Relaxed structures from a DFT study of the gas-phase oxidative addition CuCl + NH3 → CuH(NH2)Cl

They can include metastable forms and fragments. Learned potentials proposed many of the starting structures.

A free molecule (1 Cl, 1 Cu, 3 H and 1 N atoms, triplet), relaxed in ωB97X-D3(BJ):
6
pbc="F F F"
Cu 0.801 0.332 0.296
Cl 1.322 0.156 2.343
H 1.306 0.873 -1.072
N -0.794 -0.302 -0.432
H -1.677 0.207 -0.42
H -0.957 -1.266 -0.716

The reactants' complex (1 Cl, 1 Cu, 3 H and 1 N atoms, singlet), relaxed in ωB97X-D3(BJ):
6
pbc="F F F"
Cu -0.196 0.182 1.108
Cl -0.564 0.516 3.138
N 0.142 -0.13 -0.79
H -0.677 0.083 -1.353
H 0.39 -1.099 -0.97
H 0.905 0.448 -1.132
